Relaxed structures from a DFT study of a free-standing 1.56 nm diameter [100] nanowire of Au (Fm-3m); 45 atoms per repeat

They can include metastable forms, forms that only their symmetry keeps from distorting, and reference structures, such as a clean host or a free molecule. Many lattices were held, and may come from another functional.

A wire (45 Au atoms), relaxed in PBEsol:
45
Lattice="4.1272 0 0 0 25.9 0 0 -12.95 22.4301" pbc="T F F"
Au 2.064 4.969 4.296
Au 2.064 7.981 4.296
Au 0 6.475 5.337
Au 0 3.568 5.567
Au 0 9.382 5.567
Au 2.064 2.186 6.926
Au 2.064 10.764 6.926
Au 2.064 5.061 6.995
Au 2.064 7.889 6.995
Au 0 0.826 8.308
Au 0 6.475 8.349
Au 0 12.124 8.308
Au 0 3.628 8.368
Au 0 9.322 8.368
Au 2.064 -0.444 9.709
Au 2.064 13.394 9.709
Au 2.064 2.255 9.801
Au 2.064 5.06 9.8
Au 2.064 7.89 9.8
Au 2.064 10.695 9.801
Au 0 0.597 11.215
Au 0 3.609 11.215
Au 0 6.475 11.215
Au 0 9.341 11.215
Au 0 12.353 11.215
Au 2.064 2.255 12.629
Au 2.064 5.06 12.63
Au 2.064 7.89 12.63
Au 2.064 10.695 12.629
Au 2.064 -0.444 12.721
Au 2.064 13.394 12.721
Au 0 0.826 14.122
Au 0 3.628 14.062
Au 0 6.475 14.081
Au 0 9.322 14.062
Au 0 12.124 14.122
Au 2.064 5.061 15.435
Au 2.064 7.889 15.435
Au 2.064 2.186 15.504
Au 2.064 10.764 15.504
Au 0 3.568 16.864
Au 0 9.382 16.864
Au 0 6.475 17.093
Au 2.064 4.969 18.134
Au 2.064 7.981 18.134

A wire (45 Au atoms), relaxed in r2SCAN:
45
Lattice="4.1272 0 0 0 25.9 0 0 -12.95 22.4301" pbc="T F F"
Au 2.064 4.875 4.204
Au 2.064 8.076 4.204
Au 0 6.475 5.148
Au 0 3.478 5.479
Au 0 9.472 5.479
Au 2.064 2.1 6.839
Au 2.064 10.85 6.839
Au 2.064 5.054 6.922
Au 2.064 7.896 6.922
Au 0 0.74 8.217
Au 0 12.21 8.217
Au 0 3.577 8.317
Au 0 6.475 8.303
Au 0 9.373 8.317
Au 2.064 -0.535 9.614
Au 2.064 13.485 9.614
Au 2.064 2.184 9.794
Au 2.064 5.037 9.777
Au 2.064 7.913 9.777
Au 2.064 10.766 9.794
Au 0 0.409 11.215
Au 0 3.564 11.215
Au 0 6.475 11.215
Au 0 9.386 11.215
Au 0 12.541 11.215
Au 2.064 2.184 12.636
Au 2.064 10.766 12.636
Au 2.064 5.037 12.653
Au 2.064 7.913 12.653
Au 2.064 -0.535 12.816
Au 2.064 13.485 12.816
Au 0 3.577 14.114
Au 0 6.475 14.127
Au 0 9.373 14.114
Au 0 0.74 14.213
Au 0 12.21 14.213
Au 2.064 5.054 15.508
Au 2.064 7.896 15.508
Au 2.064 2.1 15.591
Au 2.064 10.85 15.591
Au 0 3.477 16.951
Au 0 9.472 16.951
Au 0 6.475 17.282
Au 2.064 4.874 18.226
Au 2.064 8.075 18.226
